Relaxed crystal structures

AlP (P63mc), relaxed in r2SCAN+rVV10:
{"group": "P6_3mc", "cell": {"a": 3.861, "c": 6.342}, "sites": [["Al", "2b", "1/3", "2/3", 0], ["P", "2b", "1/3", "2/3", 0.3747]]}

AlP (P42/mnm), relaxed in r2SCAN+rVV10:
{"group": "P4_2/mnm", "cell": {"a": 6.627, "c": 3.895}, "sites": [["Al", "4f", 0.3279, 0.3279, 0], ["P", "4g", 0.3125, 0.6875, 0]]}

AlP (P63mc), relaxed in r2SCAN+rVV10:
{"group": "P6_3mc", "cell": {"a": 3.864, "c": 12.652}, "sites": [["Al", "2a", 0, 0, 0], ["Al", "2b", "1/3", "2/3", 0.25], ["P", "2a", 0, 0, 0.1872], ["P", "2b", "1/3", "2/3", 0.4378]]}
